Relaxed structures from a DFT study of Mn substituting for Al at the Σ3 (111)[1-10] symmetric tilt grain boundary in CsCl-type RuAl

They can include metastable forms and reference structures, such as a clean host or a free molecule. Learned potentials proposed many of the starting structures, and made any amorphous part.

A bicrystal and its third vector (Al55MnRu56, net moment 2.4 μB), relaxed in r2SCAN:
112
Lattice="8.4373 0 0 4.2186 7.3069 0.0001 0 0.0002 24.9558" pbc="T T T"
Al 8.437 1.218 0.002
Al 6.328 4.871 0.002
Al 10.547 4.871 0.002
Ru 2.111 0.001 1.162
Ru 6.326 0.001 1.162
Ru 4.219 3.651 1.163
Ru 8.437 3.653 1.156
Al 2.105 2.438 1.959
Al 6.332 2.438 1.959
Al 4.219 6.089 1.957
Al 8.437 6.085 1.959
Ru 4.218 1.218 2.602
Ru 8.437 1.215 2.612
Ru 6.325 4.873 2.612
Ru 10.549 4.873 2.611
Al 8.438 3.654 3.749
Al 2.11 0 3.755
Al 6.328 0 3.755
Al 4.219 3.654 3.755
Ru 2.108 2.437 4.485
Ru 6.33 2.437 4.485
Ru 4.219 6.089 4.489
Ru 8.438 6.088 4.485
Al 4.219 1.218 5.34
Al 8.438 1.217 5.364
Al 6.327 4.872 5.364
Al 10.548 4.872 5.364
Ru 2.116 0.004 6.247
Ru 6.322 0.004 6.247
Ru 4.219 3.646 6.247
Ru 8.438 3.654 6.236
Al 2.108 2.437 7.116
Al 6.33 2.437 7.117
Al 4.219 6.09 7.116
Al 8.438 6.087 7.116
Ru 4.219 1.218 8
Ru 8.438 1.22 7.994
Ru 6.33 4.871 7.993
Ru 10.545 4.871 7.994
Al 2.112 0.002 8.738
Al 6.326 0.002 8.738
Al 4.219 3.652 8.738
Al 8.437 3.654 8.729
Ru 2.116 2.433 9.84
Ru 6.322 2.433 9.84
Ru 8.438 6.097 9.84
Ru 4.219 6.09 9.861
Al 8.438 1.222 10.522
Al 6.332 4.87 10.522
Al 10.544 4.87 10.522
Mn 4.219 1.218 10.578
Ru 2.117 0.005 11.319
Ru 6.321 0.005 11.319
Ru 4.219 3.645 11.319
Ru 8.438 3.654 11.328
Al 2.119 2.431 12.457
Al 6.319 2.431 12.456
Al 4.219 6.09 12.471
Al 8.437 6.1 12.457
Ru 2.109 0.001 13.638
Ru 6.327 0.001 13.638
Ru 4.218 3.654 13.638
Ru 8.436 3.654 13.65
Al 4.218 1.219 14.421
Al 8.437 1.215 14.433
Al 6.324 4.874 14.433
Al 10.549 4.874 14.433
Ru 2.109 2.436 15.074
Ru 6.327 2.436 15.074
Ru 4.218 6.09 15.083
Ru 8.437 6.09 15.074
Al 2.108 0 16.23
Al 6.328 0.001 16.23
Al 4.218 3.655 16.23
Al 8.437 3.654 16.234
Ru 4.218 1.219 16.956
Ru 8.437 1.219 16.961
Ru 6.328 4.872 16.961
Ru 10.546 4.872 16.961
Al 2.109 2.436 17.837
Al 6.327 2.436 17.837
Al 4.218 6.09 17.837
Al 8.437 6.09 17.837
Ru 2.109 0.001 18.716
Ru 6.328 0.001 18.716
Ru 4.218 3.654 18.716
Ru 8.437 3.654 18.717
Al 4.218 1.218 19.59
Al 8.437 1.218 19.593
Al 6.328 4.872 19.593
Al 10.546 4.872 19.594
Ru 2.109 2.436 20.47
Ru 6.328 2.436 20.47
Ru 4.218 6.09 20.47
Ru 8.437 6.09 20.47
Al 2.109 0 21.204
Al 6.328 0.001 21.204
Al 4.219 3.654 21.204
Al 8.437 3.654 21.202
Ru 4.218 1.218 22.345
Ru 8.437 1.219 22.351
Ru 6.328 4.871 22.351
Ru 10.546 4.871 22.351
Al 2.111 2.435 22.998
Al 6.326 2.435 22.998
Al 4.219 6.089 22.997
Al 8.437 6.091 22.998
Ru 4.219 3.656 23.798
Ru 8.437 3.654 23.793
Ru 6.326 7.306 23.798
Ru 10.548 7.306 23.798
Al 4.219 1.218 24.949

A bicrystal and its third vector (Al27MnRu28, net moment 2.3 μB), relaxed in r2SCAN:
56
Lattice="4.2186 0 -0.0001 0 7.3069 -0.0008 -0.0004 -0.0026 24.9438" pbc="T T T"
Al 0 1.22 -0.001
Al 2.11 4.873 0.003
Ru 2.11 0.003 1.163
Ru 0.001 3.656 1.158
Al 2.11 2.441 1.956
Al 0.001 6.09 1.957
Ru 0.001 1.22 2.608
Ru 2.11 4.877 2.615
Al 0.001 3.656 3.749
Al 2.11 0.003 3.754
Ru 2.11 2.44 4.484
Ru 0.001 6.09 4.488
Al 0.001 1.219 5.34
Al 2.11 4.876 5.363
Ru 0.001 3.648 6.24
Ru 2.11 0.011 6.252
Al 2.11 2.44 7.11
Al 0.001 6.091 7.11
Ru 0.001 1.222 8.004
Ru 2.11 4.873 7.989
Al 2.11 0.004 8.75
Al 0.001 3.656 8.736
Ru 2.11 2.433 9.801
Ru 0.001 6.101 9.83
Al 2.11 4.868 10.518
Mn 0.001 1.222 10.571
Ru 2.11 0.003 11.319
Ru 0 3.643 11.32
Al 2.109 2.42 12.427
Al 0 6.093 12.451
Ru 4.218 3.649 13.641
Ru 2.109 7.301 13.634
Al 4.218 1.21 14.412
Al 2.108 4.868 14.424
Ru 2.108 2.429 15.058
Ru 4.218 6.084 15.068
Al 4.218 3.65 16.224
Al 2.108 7.301 16.223
Ru 4.218 1.214 16.947
Ru 2.108 4.866 16.952
Al 2.108 2.43 17.826
Al 4.218 6.085 17.826
Ru 4.218 3.648 18.708
Ru 2.108 7.302 18.707
Al 4.218 1.213 19.582
Al 2.108 4.866 19.585
Ru 2.108 2.429 20.461
Ru 4.218 6.084 20.46
Al 4.218 3.648 21.194
Al 2.109 7.301 21.194
Ru 4.218 1.213 22.338
Ru 2.108 4.867 22.34
Al 2.109 2.431 22.99
Al 4.218 6.085 22.99
Ru -0.001 3.649 23.785
Ru 2.109 7.303 23.787

A bicrystal and its third vector (Al13MnRu14, net moment 2.5 μB), relaxed in r2SCAN:
28
Lattice="4.2186 0 0.0002 2.1093 3.6535 0.0002 0.0012 0.0008 24.9325" pbc="T T T"
Al 4.218 1.22 0.004
Ru 2.108 0.003 1.16
Al 2.108 2.439 1.957
Ru 4.218 1.221 2.619
Al 2.108 0.003 3.751
Ru 2.108 2.439 4.489
Al 4.218 1.221 5.349
Ru 2.108 0.004 6.251
Al 2.108 2.439 7.102
Ru 4.218 1.222 8.004
Al 2.108 0.004 8.753
Ru 2.108 2.439 9.777
Mn 4.218 1.222 10.564
Ru 2.109 0.004 11.313
Al 2.109 2.439 12.418
Ru 2.11 0.003 13.632
Al 4.219 1.221 14.401
Ru 2.11 2.439 15.048
Al 2.11 0.003 16.215
Ru 4.219 1.22 16.936
Al 2.11 2.438 17.813
Ru 2.11 0.002 18.697
Al 4.219 1.22 19.57
Ru 2.11 2.438 20.448
Al 2.11 0.003 21.183
Ru 4.219 1.221 22.329
Al 2.11 2.439 22.979
Ru 2.11 0.003 23.774
